Relaxed structures: Ir(001) on SiO2(001) (α-cristobalite structure)

The metal film is strained to fit the substrate, and the learned potential PET-MAD placed it. DFT then relaxed the substrate's upper half and the film's two nearest planes, with the rest of the film rigid.

The interface (52 Ir, 64 O and 32 Si atoms), relaxed in r2SCAN+rVV10:
148
Lattice="9.7939 0 0 0 9.7939 0 0 0 31.3" pbc="T T F"
O 1.147 1.602 5.5
O 6.044 1.602 5.5
O 1.147 6.499 5.5
O 6.044 6.499 5.5
Si 1.541 2.886 6.191
Si 6.438 2.886 6.191
Si 1.541 7.783 6.191
Si 6.438 7.783 6.191
O 3.012 3.51 6.319
O 7.909 3.51 6.319
O 3.012 8.407 6.319
O 7.909 8.407 6.319
O 0.602 3.776 7.143
O 5.498 3.776 7.143
O 0.602 8.673 7.143
O 5.498 8.673 7.143
Si 3.949 3.969 7.555
Si 8.846 3.969 7.555
Si 3.949 8.866 7.555
Si 8.846 8.866 7.555
O 3.718 0.605 7.981
O 8.615 0.605 7.981
O 3.718 5.502 7.981
O 8.615 5.502 7.981
O 3.603 3.058 8.854
O 8.5 3.058 8.854
O 3.603 7.955 8.854
O 8.5 7.955 8.854
Si 3.369 1.516 9.265
Si 8.266 1.516 9.265
Si 3.369 6.412 9.265
Si 8.266 6.412 9.265
O 1.819 1.313 9.672
O 6.715 1.313 9.672
O 1.819 6.21 9.672
O 6.715 6.21 9.672
O 4.269 1.137 10.552
O 9.166 1.137 10.552
O 4.269 6.034 10.552
O 9.166 6.034 10.552
Si 0.919 0.921 10.955
Si 5.816 0.921 10.955
Si 0.919 5.818 10.955
Si 5.816 5.818 10.955
O 1.147 4.272 11.356
O 6.044 4.272 11.356
O 1.147 9.169 11.356
O 6.044 9.169 11.356
O 6.201 1.831 12.236
O 1.282 6.726 12.236
O 6.318 6.724 12.196
O 1.198 1.822 12.264
Si 6.475 8.274 12.631
Si 1.451 3.366 12.656
Si 6.4 3.378 12.656
Si 1.505 8.265 12.67
O 3.02 3.499 12.991
O 7.92 3.639 13.124
O 3.039 8.445 13.143
O 7.971 8.717 13.054
O 0.563 3.825 13.934
O 5.453 3.762 13.905
O 5.548 8.464 13.924
O 0.587 8.611 13.956
Si 3.89 3.921 14.274
Si 8.816 4.029 14.412
Si 4.034 8.737 14.388
Si 8.861 8.957 14.389
O 3.539 5.455 14.62
O 3.957 0.517 14.725
O 8.521 5.549 14.878
O 8.832 0.672 14.96
O 3.542 2.978 15.535
O 8.284 8.035 15.572
O 8.48 3.112 15.698
O 3.737 7.809 15.689
Si 4.024 1.507 15.996
Si 3.424 6.252 16.02
Si 8.169 6.532 16.12
Si 8.921 1.657 16.245
O 5.526 1.612 16.588
O 1.897 6.157 16.552
O 6.73 6.286 16.779
O 0.61 1.8 16.856
O 3.048 0.892 17.094
O 4.375 5.493 17.084
O 9.243 6.373 17.315
O 7.911 1.165 17.436
Si 0.911 5.946 17.798
Si 1.645 1.047 17.881
Si 6.341 1.252 17.948
Si 5.776 5.606 17.927
O 1.007 9.324 18.051
O 6.585 4.159 18.316
O 0.902 4.404 18.413
O 5.825 9.528 18.424
Ir 6.014 2.689 19.785
Ir 4.506 0.444 19.981
Ir 8.349 1.231 20.017
Ir 2.276 1.936 20.007
Ir 0.013 3.396 19.972
Ir 3.807 4.211 20.047
Ir 7.59 4.992 20.001
Ir 1.61 5.806 19.969
Ir 5.325 6.484 20.04
Ir 9.066 7.235 20.047
Ir 6.89 8.695 19.984
Ir 0.784 9.451 20.013
Ir 3.098 7.971 20.071
Ir 6.451 0.859 21.831
Ir 0.431 1.583 21.848
Ir 4.21 2.33 21.831
Ir 9.434 5.334 21.846
Ir 2.688 0.062 21.854
Ir 7.979 3.095 21.856
Ir 1.933 3.844 21.866
Ir 5.695 4.59 21.875
Ir 3.438 6.087 21.878
Ir 7.2 6.863 21.852
Ir 1.17 7.603 21.863
Ir 4.941 8.38 21.879
Ir 8.71 9.128 21.859
Ir 4.567 0.454 23.782
Ir 8.334 1.207 23.782
Ir 2.307 1.96 23.782
Ir 6.073 2.714 23.782
Ir 0.047 3.467 23.782
Ir 3.813 4.221 23.782
Ir 7.58 4.974 23.782
Ir 1.553 5.727 23.782
Ir 5.32 6.481 23.782
Ir 9.087 7.234 23.782
Ir 3.06 7.987 23.782
Ir 6.827 8.741 23.782
Ir 0.8 9.494 23.782
Ir 2.683 0.077 25.699
Ir 6.45 0.831 25.699
Ir 0.423 1.584 25.699
Ir 4.19 2.337 25.699
Ir 7.957 3.091 25.699
Ir 1.93 3.844 25.699
Ir 5.697 4.597 25.699
Ir 9.464 5.351 25.699
Ir 3.437 6.104 25.699
Ir 7.204 6.857 25.699
Ir 1.177 7.611 25.699
Ir 4.943 8.364 25.699
Ir 8.71 9.118 25.699

The substrate's slab alone (64 O and 32 Si atoms), relaxed in r2SCAN+rVV10:
96
Lattice="9.7939 0 0 0 9.7939 0 0 0 31.3" pbc="T T F"
O 1.147 1.602 5.5
O 6.044 1.602 5.5
O 1.147 6.499 5.5
O 6.044 6.499 5.5
Si 1.541 2.886 6.191
Si 6.438 2.886 6.191
Si 1.541 7.783 6.191
Si 6.438 7.783 6.191
O 3.012 3.51 6.319
O 7.909 3.51 6.319
O 3.012 8.407 6.319
O 7.909 8.407 6.319
O 0.602 3.776 7.143
O 5.498 3.776 7.143
O 0.602 8.673 7.143
O 5.498 8.673 7.143
Si 3.949 3.969 7.555
Si 8.846 3.969 7.555
Si 3.949 8.866 7.555
Si 8.846 8.866 7.555
O 3.718 0.605 7.981
O 8.615 0.605 7.981
O 3.718 5.502 7.981
O 8.615 5.502 7.981
O 3.603 3.058 8.854
O 8.5 3.058 8.854
O 3.603 7.955 8.854
O 8.5 7.955 8.854
Si 3.369 1.516 9.265
Si 8.266 1.516 9.265
Si 3.369 6.412 9.265
Si 8.266 6.412 9.265
O 1.819 1.313 9.672
O 6.715 1.313 9.672
O 1.819 6.21 9.672
O 6.715 6.21 9.672
O 4.269 1.137 10.552
O 9.166 1.137 10.552
O 4.269 6.034 10.552
O 9.166 6.034 10.552
Si 0.919 0.921 10.955
Si 5.816 0.921 10.955
Si 0.919 5.818 10.955
Si 5.816 5.818 10.955
O 1.147 4.272 11.356
O 6.044 4.272 11.356
O 1.147 9.169 11.356
O 6.044 9.169 11.356
O 1.284 1.825 12.243
O 6.18 1.825 12.244
O 1.293 6.72 12.241
O 6.192 6.721 12.24
Si 1.523 3.37 12.643
Si 6.419 3.37 12.644
Si 1.528 8.265 12.64
Si 6.426 8.266 12.64
O 3.077 8.492 13.027
O 7.974 8.495 13.031
O 3.067 3.578 13.057
O 7.963 3.574 13.062
O 0.621 3.774 13.92
O 5.516 3.776 13.92
O 0.63 8.644 13.931
O 5.526 8.645 13.93
Si 3.968 3.971 14.337
Si 8.867 3.969 14.339
Si 3.972 8.856 14.321
Si 8.87 8.854 14.326
O 3.721 0.605 14.735
O 8.624 0.603 14.745
O 8.606 5.503 14.749
O 3.707 5.505 14.751
O 3.659 3.042 15.626
O 8.563 3.042 15.631
O 3.569 7.957 15.594
O 8.466 7.952 15.597
Si 3.978 1.522 16.049
Si 3.345 6.427 16.038
Si 8.244 6.421 16.039
Si 8.876 1.522 16.059
O 1.791 6.226 16.423
O 6.69 6.215 16.426
O 0.624 1.384 16.526
O 5.523 1.384 16.504
Si 1.574 0.373 17.335
Si 6.463 0.387 17.345
O 3.041 1.007 17.26
O 7.933 1.014 17.268
O 4.278 6.005 17.286
O 9.173 5.999 17.289
Si 0.871 5.445 17.485
Si 5.754 5.409 17.454
O 1.173 8.822 17.898
O 6.054 8.846 17.927
O 6.149 4.174 18.229
O 1.29 4.252 18.31

The substrate's slab alone (64 O and 32 Si atoms), relaxed in r2SCAN+rVV10:
96
Lattice="9.7939 0 0 0 9.7939 0 0 0 31.3" pbc="T T F"
O 1.147 1.602 5.5
O 6.044 1.602 5.5
O 1.147 6.499 5.5
O 6.044 6.499 5.5
Si 1.541 2.886 6.191
Si 6.438 2.886 6.191
Si 1.541 7.783 6.191
Si 6.438 7.783 6.191
O 3.012 3.51 6.319
O 7.909 3.51 6.319
O 3.012 8.407 6.319
O 7.909 8.407 6.319
O 0.602 3.776 7.143
O 5.498 3.776 7.143
O 0.602 8.673 7.143
O 5.498 8.673 7.143
Si 3.949 3.969 7.555
Si 8.846 3.969 7.555
Si 3.949 8.866 7.555
Si 8.846 8.866 7.555
O 3.718 0.605 7.981
O 8.615 0.605 7.981
O 3.718 5.502 7.981
O 8.615 5.502 7.981
O 3.603 3.058 8.854
O 8.5 3.058 8.854
O 3.603 7.955 8.854
O 8.5 7.955 8.854
Si 3.369 1.516 9.265
Si 8.266 1.516 9.265
Si 3.369 6.412 9.265
Si 8.266 6.412 9.265
O 1.819 1.313 9.672
O 6.715 1.313 9.672
O 1.819 6.21 9.672
O 6.715 6.21 9.672
O 4.269 1.137 10.552
O 9.166 1.137 10.552
O 4.269 6.034 10.552
O 9.166 6.034 10.552
Si 0.919 0.921 10.955
Si 5.816 0.921 10.955
Si 0.919 5.818 10.955
Si 5.816 5.818 10.955
O 1.147 4.272 11.356
O 6.044 4.272 11.356
O 1.147 9.169 11.356
O 6.044 9.169 11.356
O 1.301 1.824 12.239
O 6.198 1.824 12.239
O 1.301 6.721 12.239
O 6.198 6.721 12.239
Si 1.528 3.37 12.64
Si 6.425 3.37 12.64
Si 1.528 8.267 12.64
Si 6.425 8.267 12.64
O 3.076 3.586 13.044
O 7.973 3.586 13.044
O 3.076 8.483 13.044
O 7.973 8.483 13.044
O 0.629 3.761 13.924
O 5.526 3.761 13.924
O 0.629 8.658 13.924
O 5.526 8.658 13.924
Si 3.975 3.964 14.33
Si 8.872 3.964 14.33
Si 3.975 8.861 14.33
Si 8.872 8.861 14.33
O 3.74 0.611 14.741
O 8.637 0.611 14.741
O 3.74 5.507 14.741
O 8.637 5.507 14.741
O 3.627 3.055 15.615
O 8.524 3.055 15.615
O 3.627 7.951 15.615
O 8.524 7.951 15.615
Si 3.396 1.52 16.041
Si 8.293 1.52 16.041
Si 3.396 6.417 16.041
Si 8.293 6.417 16.041
O 1.848 1.327 16.454
O 6.745 1.327 16.454
O 1.848 6.224 16.454
O 6.745 6.224 16.454
O 4.334 1.06 17.274
O 9.231 1.06 17.274
O 4.334 5.957 17.274
O 9.231 5.957 17.274
Si 0.907 0.433 17.401
Si 5.804 0.433 17.401
Si 0.907 5.33 17.401
Si 5.804 5.33 17.401
O 1.299 4.039 18.086
O 6.196 4.039 18.086
O 1.299 8.936 18.086
O 6.196 8.936 18.086

The strained film alone (52 Ir atoms), relaxed in r2SCAN+rVV10:
52
Lattice="9.7939 0 0 0 9.7939 0 0 0 31.3" pbc="T T F"
Ir 4.42 0.086 20.372
Ir 8.187 0.84 20.372
Ir 2.16 1.593 20.372
Ir 5.927 2.346 20.372
Ir 9.694 3.1 20.372
Ir 3.667 3.853 20.372
Ir 7.433 4.606 20.372
Ir 1.406 5.36 20.372
Ir 5.173 6.113 20.372
Ir 8.94 6.867 20.372
Ir 2.913 7.62 20.372
Ir 6.68 8.373 20.372
Ir 0.653 9.127 20.372
Ir 6.304 0.463 22.189
Ir 0.277 1.216 22.189
Ir 4.044 1.97 22.189
Ir 7.811 2.723 22.189
Ir 1.784 3.477 22.189
Ir 5.55 4.23 22.189
Ir 9.317 4.983 22.189
Ir 3.29 5.737 22.189
Ir 7.057 6.49 22.189
Ir 1.03 7.243 22.189
Ir 4.797 7.997 22.189
Ir 8.564 8.75 22.189
Ir 2.537 9.504 22.189
Ir 4.421 0.087 24.12
Ir 8.188 0.841 24.12
Ir 2.161 1.594 24.12
Ir 5.928 2.347 24.12
Ir 9.695 3.101 24.12
Ir 3.668 3.854 24.12
Ir 7.434 4.607 24.12
Ir 1.407 5.361 24.12
Ir 5.174 6.114 24.12
Ir 8.941 6.867 24.12
Ir 2.914 7.621 24.12
Ir 6.681 8.374 24.12
Ir 0.654 9.128 24.12
Ir 6.304 0.464 26.037
Ir 0.277 1.217 26.037
Ir 4.044 1.971 26.037
Ir 7.811 2.724 26.037
Ir 1.784 3.477 26.037
Ir 5.551 4.231 26.037
Ir 9.318 4.984 26.037
Ir 3.291 5.737 26.037
Ir 7.058 6.491 26.037
Ir 1.031 7.244 26.037
Ir 4.798 7.998 26.037
Ir 8.565 8.751 26.037
Ir 2.537 9.504 26.037
